Relaxed structures: Fm-3m Ag(100) on Pnma PrScO3(101)

8 cells of Ag(100) on 1 of PrScO3(101), with [010] along [010]; the film is strained by −1.1% and −1.6% in the plane and +1.9% along its normal. The learned potential PET-MAD placed the film on the substrate, for up to three pairs of terminations. DFT then relaxed up to 6 Å on each side of the interface, with the rest of the substrate held and the rest of the film rigid, and the same atoms of each slab alone.

The interface (48 Ag, 60 O, 20 Pr and 20 Sc atoms), relaxed in r2SCAN+rVV10:
148
Lattice="8.0379 0 0 0 8.0714 0 0 0 46.08" pbc="T T F"
O 2.011 2.83 6.975
Pr 2.009 4.877 7.802
Pr 2.01 0.899 7.996
O 0.371 6.973 8.106
O 3.645 6.98 8.106
O 4.584 3.846 8.255
O 7.474 3.849 8.256
Pr 6.029 1.946 8.426
Pr 6.029 5.671 8.418
O 6.03 7.876 9.584
O 0.379 1.5 9.697
O 3.648 1.501 9.694
O 2.01 4.112 9.956
Sc 4.027 7.534 10.091
Sc 8.031 7.531 10.09
Sc 0.013 3.546 10.22
Sc 4.008 3.548 10.222
O 6.029 2.918 10.497
O 4.497 5.546 10.586
O 7.571 5.545 10.593
O 2.01 7.368 10.681
Pr 2.01 1.383 11.958
Pr 2.009 5.427 12.065
O 0.431 3.173 12.226
O 3.587 3.177 12.226
O 4.42 7.977 12.201
O 7.639 7.978 12.202
Pr 6.032 5.84 12.371
Pr 6.031 1.658 12.477
O 6.028 3.872 13.672
O 0.442 5.628 13.84
O 3.577 5.628 13.84
O 2.01 0.143 13.968
Sc 0 3.62 14.24
Sc 4.019 3.62 14.24
Sc 0 7.655 14.24
Sc 4.019 7.655 14.24
O 6.028 7.097 14.512
O 4.461 1.611 14.64
O 7.596 1.611 14.64
O 2.01 3.367 14.808
Pr 2.01 5.537 15.983
Pr 2.01 1.392 16.096
O 4.461 4.089 16.252
O 7.596 4.089 16.252
O 0.442 7.325 16.261
O 3.577 7.325 16.261
Pr 6.028 1.95 16.417
Pr 6.028 5.877 16.53
O 6.028 8.046 17.706
O 0.442 1.731 17.873
O 3.577 1.731 17.873
O 2.01 4.317 18.002
Sc 0 3.758 18.273
Sc 4.019 3.758 18.273
Sc 0 7.794 18.273
Sc 4.019 7.794 18.273
O 6.028 3.2 18.545
O 4.461 5.785 18.673
O 7.596 5.785 18.673
O 2.01 7.542 18.841
Pr 2.01 1.64 20.016
Pr 2.01 5.566 20.129
O 4.461 0.192 20.285
O 7.596 0.192 20.285
O 0.442 3.428 20.294
O 3.577 3.428 20.294
Pr 6.028 6.125 20.451
Pr 6.028 1.98 20.564
O 6.029 4.171 21.747
O 0.451 5.91 21.946
O 3.568 5.91 21.947
O 2.01 0.461 22.043
Sc 0.006 3.872 22.263
Sc 4.014 3.872 22.264
Sc 0.016 7.95 22.317
Sc 4.004 7.95 22.317
O 6.029 7.353 22.623
O 4.488 1.879 22.656
O 7.569 1.879 22.655
O 2.01 3.639 22.769
Pr 2.01 5.753 24.059
Pr 2.011 1.795 24.237
O 4.42 4.249 24.267
O 7.64 4.248 24.267
O 0.555 7.684 24.349
O 3.465 7.683 24.351
Pr 6.03 2.185 24.492
Pr 6.03 5.948 24.572
O 6.03 0.071 25.709
O 2.012 4.058 25.72
O 0.213 1.893 25.887
O 3.811 1.893 25.887
Sc 0.065 3.957 26.243
Sc 3.959 3.957 26.243
Sc 4.119 7.999 26.218
Sc 7.941 7.999 26.218
O 6.031 3.707 26.419
O 4.184 5.997 26.406
O 7.879 5.996 26.405
Ag 0.058 1.873 28.728
Ag 3.974 1.874 28.729
Ag 6.035 3.851 28.689
Ag 0.006 5.966 28.706
Ag 4.027 5.966 28.707
Ag 2.016 7.959 28.745
Ag 2.016 3.918 28.792
Ag 6.035 8.007 28.821
Ag 2.017 1.907 30.843
Ag 6.036 1.919 30.816
Ag 4.045 3.929 30.762
Ag 8.026 3.929 30.762
Ag 2.017 5.934 30.812
Ag 6.036 5.917 30.793
Ag 0.011 7.943 30.806
Ag 4.023 7.943 30.806
Ag 0.003 1.911 32.861
Ag 4.032 1.911 32.861
Ag 2.017 3.924 32.871
Ag 6.036 3.921 32.874
Ag 0.004 5.925 32.863
Ag 4.03 5.925 32.863
Ag 2.017 7.947 32.87
Ag 6.036 7.949 32.87
Ag 2.017 1.899 34.937
Ag 6.036 1.899 34.937
Ag 0.008 3.917 34.937
Ag 4.027 3.917 34.937
Ag 2.017 5.935 34.937
Ag 6.036 5.935 34.937
Ag 0.008 7.953 34.937
Ag 4.027 7.953 34.937
Ag 0.005 1.897 37.024
Ag 4.024 1.897 37.024
Ag 2.014 3.915 37.024
Ag 6.033 3.915 37.024
Ag 0.005 5.933 37.024
Ag 4.024 5.933 37.024
Ag 2.014 7.951 37.024
Ag 6.033 7.951 37.024
Ag 2.014 1.898 39.073
Ag 6.032 1.898 39.073
Ag 0.004 3.916 39.073
Ag 4.023 3.916 39.073
Ag 2.014 5.934 39.073
Ag 6.032 5.934 39.073
Ag 0.004 7.952 39.073
Ag 4.023 7.952 39.073

The strained slab of Fm-3m Ag(100) alone (48 Ag atoms), relaxed in r2SCAN+rVV10:
48
Lattice="8.0379 0 0 0 8.0714 0 0 0 24" pbc="T T F"
Ag 0.011 1.888 6.824
Ag 4.03 1.888 6.824
Ag 2.02 3.905 6.824
Ag 6.039 3.905 6.824
Ag 0.011 5.923 6.824
Ag 4.03 5.923 6.824
Ag 2.02 7.941 6.824
Ag 6.039 7.941 6.824
Ag 2.021 1.887 8.873
Ag 6.04 1.887 8.873
Ag 0.011 3.905 8.873
Ag 4.03 3.905 8.873
Ag 2.021 5.922 8.873
Ag 6.04 5.922 8.873
Ag 0.011 7.94 8.873
Ag 4.03 7.94 8.873
Ag 0.013 1.887 10.96
Ag 4.032 1.887 10.96
Ag 2.022 3.905 10.96
Ag 6.041 3.905 10.96
Ag 0.013 5.923 10.96
Ag 4.032 5.923 10.96
Ag 2.022 7.941 10.96
Ag 6.041 7.941 10.96
Ag 2.024 1.888 13.04
Ag 6.043 1.888 13.04
Ag 0.014 3.906 13.04
Ag 4.033 3.906 13.04
Ag 2.024 5.923 13.04
Ag 6.043 5.923 13.04
Ag 0.014 7.941 13.04
Ag 4.033 7.941 13.04
Ag 0.011 1.886 15.127
Ag 4.03 1.886 15.127
Ag 2.021 3.903 15.127
Ag 6.039 3.903 15.127
Ag 0.011 5.921 15.127
Ag 4.03 5.921 15.127
Ag 2.021 7.939 15.127
Ag 6.039 7.939 15.127
Ag 2.02 1.887 17.176
Ag 6.039 1.887 17.176
Ag 0.011 3.905 17.176
Ag 4.029 3.905 17.176
Ag 2.02 5.922 17.176
Ag 6.039 5.922 17.176
Ag 0.011 7.94 17.176
Ag 4.029 7.94 17.176

The interface (48 Ag, 60 O, 20 Pr and 20 Sc atoms), relaxed in r2SCAN+rVV10:
148
Lattice="8.0379 0 0 0 8.0714 0 0 0 44.8" pbc="T T F"
O 4.135 5.457 6.578
O 7.903 5.454 6.578
O 2.01 7.694 6.613
Sc 4.035 7.48 6.712
Sc 8.022 7.479 6.713
Sc 0.097 3.513 6.825
Sc 3.92 3.512 6.824
O 4.249 1.53 6.947
O 7.807 1.53 6.947
O 2.009 3.425 7.241
O 6.029 7.508 7.248
Pr 2.009 1.236 8.514
Pr 2.015 5.55 8.554
Pr 6.028 1.5 8.677
O 4.566 3.711 8.664
O 7.487 3.71 8.664
Pr 6.033 5.697 8.741
O 0.374 7.226 8.715
O 3.644 7.232 8.714
O 6.028 7.763 10.208
O 0.466 1.474 10.343
O 3.552 1.475 10.344
O 2.008 4.044 10.377
Sc 4.06 3.476 10.694
Sc 7.995 3.475 10.693
Sc 4.044 7.553 10.734
Sc 8.013 7.551 10.734
O 6.027 2.903 10.99
O 4.425 5.516 11.061
O 7.631 5.515 11.06
O 2.01 7.264 11.264
Pr 2.01 1.362 12.44
Pr 2.01 5.289 12.553
O 0.442 3.15 12.718
O 3.577 3.15 12.718
O 4.461 7.986 12.709
O 7.596 7.986 12.709
Pr 6.028 5.848 12.874
Pr 6.028 1.703 12.987
O 6.028 3.872 14.162
O 0.442 5.628 14.33
O 3.577 5.628 14.33
O 2.01 0.143 14.459
Sc 0 3.62 14.73
Sc 4.019 3.62 14.73
Sc 0 7.655 14.73
Sc 4.019 7.655 14.73
O 6.028 7.097 15.002
O 4.461 1.611 15.13
O 7.596 1.611 15.13
O 2.01 3.367 15.298
Pr 2.01 5.537 16.473
Pr 2.01 1.392 16.586
O 4.461 4.089 16.742
O 7.596 4.089 16.742
O 0.442 7.325 16.751
O 3.577 7.325 16.751
Pr 6.028 1.95 16.907
Pr 6.028 5.877 17.02
O 6.028 8.046 18.196
O 0.442 1.731 18.363
O 3.577 1.731 18.363
O 2.01 4.317 18.492
Sc 0 3.758 18.763
Sc 4.019 3.758 18.763
Sc 0 7.794 18.763
Sc 4.019 7.794 18.763
O 6.028 3.2 19.035
O 4.461 5.785 19.164
O 7.596 5.785 19.164
O 2.01 7.542 19.331
Pr 2.009 1.659 20.471
Pr 2.01 5.563 20.609
O 4.443 0.205 20.767
O 7.604 0.206 20.761
O 0.433 3.441 20.796
O 3.589 3.439 20.799
Pr 6.028 6.065 20.942
Pr 6.025 1.984 21.069
O 6.027 4.096 22.287
O 0.461 5.895 22.381
O 3.556 5.894 22.388
O 2.008 0.467 22.483
Sc 0.011 7.907 22.773
Sc 4 7.906 22.778
Sc 0.033 3.91 22.855
Sc 3.985 3.909 22.862
O 6.023 7.378 22.985
O 4.426 1.886 23.288
O 7.631 1.889 23.278
O 2.01 3.589 23.49
Pr 2.007 1.416 24.626
Pr 1.997 5.748 24.631
O 0.517 7.583 24.726
O 3.469 7.575 24.741
O 4.486 4.489 24.822
O 7.574 4.495 24.81
Pr 6.037 2.511 24.925
Pr 6.022 6.357 25.039
O 5.973 0.511 26.143
Ag 4.606 1.392 27.707
Ag 2.63 3.375 27.737
Ag 2.641 7.402 27.724
Ag 0.671 1.411 27.804
Ag 4.627 5.341 27.829
Ag 0.673 5.382 27.799
Ag 6.715 3.437 27.927
Ag 6.763 7.423 27.88
Ag 2.688 1.356 29.812
Ag 6.684 1.379 29.905
Ag 0.674 3.389 29.905
Ag 4.658 3.358 29.855
Ag 2.659 5.409 29.853
Ag 6.676 5.446 29.872
Ag 0.679 7.435 29.869
Ag 4.655 7.426 29.853
Ag 0.67 1.365 31.933
Ag 4.67 1.365 31.93
Ag 2.679 3.381 31.91
Ag 6.676 3.402 31.934
Ag 0.652 5.417 31.921
Ag 4.674 5.406 31.922
Ag 2.668 7.433 31.927
Ag 6.681 7.431 31.93
Ag 2.665 1.373 33.99
Ag 6.684 1.373 33.99
Ag 0.656 3.391 33.99
Ag 4.675 3.391 33.99
Ag 2.665 5.408 33.99
Ag 6.684 5.408 33.99
Ag 0.656 7.426 33.99
Ag 4.675 7.426 33.99
Ag 0.653 1.371 36.077
Ag 4.671 1.371 36.077
Ag 2.662 3.388 36.077
Ag 6.681 3.388 36.077
Ag 0.653 5.406 36.077
Ag 4.671 5.406 36.077
Ag 2.662 7.424 36.077
Ag 6.681 7.424 36.077
Ag 2.662 1.372 38.126
Ag 6.681 1.372 38.126
Ag 0.652 3.389 38.126
Ag 4.671 3.389 38.126
Ag 2.662 5.407 38.126
Ag 6.681 5.407 38.126
Ag 0.652 7.425 38.126
Ag 4.671 7.425 38.126

The interface (48 Ag, 60 O, 20 Pr and 20 Sc atoms), relaxed in r2SCAN+rVV10:
148
Lattice="8.0379 0 0 0 8.0714 0 0 0 46.08" pbc="T T F"
O 4.6 3.703 6.59
O 7.45 3.705 6.591
Pr 6.03 1.883 6.88
Pr 6.026 5.369 6.956
O 6.029 7.668 7.665
O 0.041 1.498 8.288
O 3.977 1.498 8.289
Sc 0.085 3.541 8.513
Sc 3.933 3.54 8.516
O 2.008 3.864 8.697
Sc 4.053 7.644 8.706
Sc 8.004 7.644 8.706
O 6.028 3.29 8.936
O 4.4 5.605 8.871
O 7.658 5.606 8.871
O 2.009 7.462 9.093
Pr 2.011 1.565 10.355
Pr 2.011 5.444 10.432
O 4.523 7.91 10.601
O 7.535 7.911 10.601
O 0.303 3.148 10.664
O 3.715 3.151 10.664
Pr 6.03 1.818 10.791
Pr 6.03 5.74 10.754
O 6.029 3.878 12.152
O 0.442 5.628 12.239
O 3.577 5.628 12.239
O 2.01 0.143 12.367
Sc 0 3.62 12.639
Sc 4.019 3.62 12.639
Sc 0 7.655 12.639
Sc 4.019 7.655 12.639
O 6.028 7.097 12.911
O 4.461 1.611 13.039
O 7.596 1.611 13.039
O 2.01 3.367 13.207
Pr 2.01 5.537 14.382
Pr 2.01 1.392 14.495
O 4.461 4.089 14.651
O 7.596 4.089 14.651
O 0.442 7.325 14.66
O 3.577 7.325 14.66
Pr 6.028 1.95 14.816
Pr 6.028 5.877 14.929
O 6.028 8.046 16.105
O 0.442 1.731 16.272
O 3.577 1.731 16.272
O 2.01 4.317 16.401
Sc 0 3.758 16.672
Sc 4.019 3.758 16.672
Sc 0 7.794 16.672
Sc 4.019 7.794 16.672
O 6.028 3.2 16.944
O 4.461 5.785 17.072
O 7.596 5.785 17.072
O 2.01 7.542 17.24
Pr 2.01 1.64 18.415
Pr 2.01 5.566 18.528
O 4.461 0.192 18.684
O 7.596 0.192 18.684
O 0.442 3.428 18.693
O 3.577 3.428 18.693
Pr 6.028 6.125 18.85
Pr 6.028 1.98 18.962
O 6.028 4.149 20.138
O 0.442 5.906 20.305
O 3.577 5.906 20.305
O 2.01 0.42 20.434
Sc 0 3.897 20.705
Sc 4.019 3.897 20.705
Sc 0 7.933 20.705
Sc 4.019 7.933 20.705
O 6.028 7.374 20.977
O 4.451 1.883 21.123
O 7.606 1.883 21.123
O 2.01 3.632 21.203
Pr 2.01 5.692 22.509
Pr 2.009 1.729 22.555
O 4.332 4.399 22.678
O 7.725 4.399 22.678
O 0.516 7.658 22.725
O 3.503 7.659 22.725
Pr 6.028 2.127 22.908
Pr 6.029 6.003 22.991
O 6.028 0.099 24.188
O 0.364 1.946 24.408
O 3.655 1.946 24.409
O 2.01 4.23 24.434
Sc 0.027 7.982 24.615
Sc 3.992 7.982 24.615
O 6.028 3.684 24.658
Sc 4.111 4.011 24.808
Sc 7.946 4.011 24.808
O 4.081 6.052 25.02
O 7.975 6.052 25.021
O 2.009 7.958 25.513
Pr 2.01 2.155 26.275
Pr 2.009 5.742 26.361
O 0.522 3.844 26.759
O 3.498 3.844 26.76
Ag 0.027 3.875 28.945
Ag 4.034 3.877 28.938
Ag 6.05 1.809 29.042
Ag 6.052 5.937 29.034
Ag 0.055 7.911 29.095
Ag 4.009 7.909 29.094
Ag 2.033 1.8 29.324
Ag 2.032 5.94 29.371
Ag 6.05 3.872 31.047
Ag 6.051 7.911 31.142
Ag 4.092 1.887 31.169
Ag 8.01 1.887 31.168
Ag 2.032 3.865 31.206
Ag 4.101 5.86 31.173
Ag 8.001 5.861 31.174
Ag 2.033 7.918 31.291
Ag 2.033 1.873 33.249
Ag 6.051 1.874 33.234
Ag 0.003 3.874 33.234
Ag 4.061 3.874 33.234
Ag 2.033 5.877 33.243
Ag 6.051 5.875 33.239
Ag -0.001 7.91 33.229
Ag 4.066 7.91 33.229
Ag 0.023 1.857 35.301
Ag 4.042 1.857 35.301
Ag 2.033 3.875 35.301
Ag 6.051 3.875 35.301
Ag 0.023 5.893 35.301
Ag 4.042 5.893 35.301
Ag 2.033 7.91 35.301
Ag 6.051 7.91 35.301
Ag 2.029 1.855 37.388
Ag 6.048 1.855 37.388
Ag 0.02 3.873 37.388
Ag 4.039 3.873 37.388
Ag 2.029 5.89 37.388
Ag 6.048 5.89 37.388
Ag 0.02 7.908 37.388
Ag 4.039 7.908 37.388
Ag 0.019 1.856 39.437
Ag 4.038 1.856 39.437
Ag 2.029 3.874 39.437
Ag 6.048 3.874 39.437
Ag 0.019 5.891 39.437
Ag 4.038 5.891 39.437
Ag 2.029 7.909 39.437
Ag 6.048 7.909 39.437

The slab of Pnma PrScO3(101) alone (60 O, 20 Pr and 20 Sc atoms), relaxed in r2SCAN+rVV10:
100
Lattice="8.0379 0 0 0 8.0714 0 0 0 33.6" pbc="T T F"
O 4.6 3.703 6.719
O 7.45 3.705 6.72
Pr 6.03 1.883 7.01
Pr 6.026 5.369 7.085
O 6.029 7.668 7.794
O 0.041 1.498 8.417
O 3.977 1.498 8.418
Sc 0.085 3.541 8.643
Sc 3.933 3.54 8.645
O 2.008 3.864 8.827
Sc 4.053 7.644 8.835
Sc 8.004 7.644 8.836
O 4.4 5.605 9
O 7.658 5.606 9.001
O 6.028 3.29 9.065
O 2.009 7.462 9.222
Pr 2.011 1.565 10.484
Pr 2.011 5.444 10.562
O 4.523 7.91 10.73
O 7.535 7.911 10.73
O 0.303 3.148 10.793
O 3.715 3.151 10.793
Pr 6.03 1.818 10.921
Pr 6.03 5.74 10.883
O 6.029 3.878 12.281
O 0.442 5.628 12.368
O 3.577 5.628 12.368
O 2.01 0.143 12.496
Sc 0 3.62 12.768
Sc 4.019 3.62 12.768
Sc 0 7.655 12.768
Sc 4.019 7.655 12.768
O 6.028 7.097 13.04
O 4.461 1.611 13.168
O 7.596 1.611 13.168
O 2.01 3.367 13.336
Pr 2.01 5.537 14.511
Pr 2.01 1.392 14.624
O 4.461 4.089 14.78
O 7.596 4.089 14.78
O 0.442 7.325 14.789
O 3.577 7.325 14.789
Pr 6.028 1.95 14.945
Pr 6.028 5.877 15.058
O 6.028 8.046 16.234
O 0.442 1.731 16.401
O 3.577 1.731 16.401
O 2.01 4.317 16.53
Sc 0 3.758 16.802
Sc 4.019 3.758 16.802
Sc 0 7.794 16.802
Sc 4.019 7.794 16.802
O 6.028 3.2 17.073
O 4.461 5.785 17.201
O 7.596 5.785 17.201
O 2.01 7.542 17.369
Pr 2.01 1.64 18.544
Pr 2.01 5.566 18.657
O 4.461 0.192 18.814
O 7.596 0.192 18.814
O 0.442 3.428 18.823
O 3.577 3.428 18.823
Pr 6.028 6.125 18.979
Pr 6.028 1.98 19.092
O 6.028 4.149 20.267
O 0.442 5.906 20.435
O 3.577 5.906 20.435
O 2.01 0.42 20.563
Sc 0 3.897 20.835
Sc 4.019 3.897 20.835
Sc 0 7.933 20.835
Sc 4.019 7.933 20.835
O 6.028 7.374 21.106
O 4.452 1.881 21.253
O 7.605 1.881 21.253
O 2.009 3.63 21.319
Pr 2.01 5.684 22.637
Pr 2.009 1.738 22.674
O 4.325 4.399 22.801
O 7.731 4.399 22.801
O 0.524 7.663 22.862
O 3.495 7.663 22.862
Pr 6.028 2.105 23.037
Pr 6.028 5.988 23.128
O 6.028 0.089 24.354
O 0.385 1.932 24.539
O 3.634 1.932 24.539
O 2.009 4.235 24.544
O 6.028 3.674 24.765
Sc 0.046 7.971 24.751
Sc 3.973 7.971 24.751
Sc 4.112 3.999 24.947
Sc 7.945 3.999 24.947
O 4.066 6.045 25.148
O 7.99 6.045 25.148
O 2.009 7.944 25.815
Pr 2.009 2.199 26.407
Pr 2.009 5.644 26.519
O 0.548 3.837 26.866
O 3.471 3.837 26.866
